La2Cu4AsP2 (C2221)

La2Cu4AsP2 was built from La2Pd4P3 (I-4m2; itself a constructed crystal) by replacing Pd by Cu, then replacing 33.3% of the P by As in an ordered pattern.

Structure relaxed by r2SCAN in our DFT code. Also run on that structure: the hybrid HSE06 (our DFT code). Relaxed separately: PBEsol (our DFT code).

Computing times, on virtual CPUs of a shared Intel Xeon server
Method | k-points | One run
r2SCAN (our DFT code) | 5×5×5 | 3.7 min on 2 CPUs
r2SCAN (VASP) | 5×5×5 | not given
PBEsol (our DFT code) | 5×5×5 | 3.3 min on 1 CPU
HSE06 (our DFT code) | 5×5×5 | 2.6 min on 12 CPUs
One run is the wall time to compute the 18-atom cell from scratch, at fixed geometry with those k-points, plus any analysis of its bands, orbitals and charges, which differs between methods.

The formation energy's elemental references include orthorhombic P. HSE06 tends to make a metal's bands too wide and its moments too large, so a GGA is often nearer to measurement. The density of states is a broadened average over interpolated bands, and can be 20% or more from the value at the Fermi level itself.

The crystal is orthorhombic (C2221). Its primitive cell in extended XYZ format, in Å:
18
Lattice="4.08 4.08 0 4.0804 -4.0804 0 2.04 2.04 -9.9297" pbc="T T T"
P 4.066 2.026 -4.965
P 4.094 -2.026 -4.965
P 2.04 2.04 -1.626
P 4.08 0 -8.303
As 6.12 2.04 -1.575
As 4.08 4.08 -8.355
Cu 2.04 2.04 -3.965
Cu 6.12 2.04 -4.047
Cu 4.08 0 -5.965
Cu 4.08 4.08 -5.883
Cu 4.014 2.04 -0.083
Cu 4.147 -2.04 -0.083
Cu 4.08 1.973 -9.846
Cu 8.16 2.106 -9.846
La 2.04 2.04 -7.307
La 6.12 2.04 -7.316
La 4.08 0 -2.623
La 4.08 4.08 -2.614

At 0 K, the machine-learned potential PET-OMat-S finds no imaginary vibration in a supercell of 72 atoms. Its r2SCAN energy of mixing from La2Cu4P3 and La2Cu4As3 in the I-4m2 structure is −8 meV/atom.

Method | Formation energy (eV/atom) | Volume per atom (Å³) | Density of states within 0.4 eV of E_F (states/eV per atom)
r2SCAN | −0.744 | 18.37 | 0.43
HSE06 | n/a | n/a | 0.32
PBEsol | −0.687 | 17.65 | 0.46

It has no band gap in r2SCAN. It has none in HSE06 either.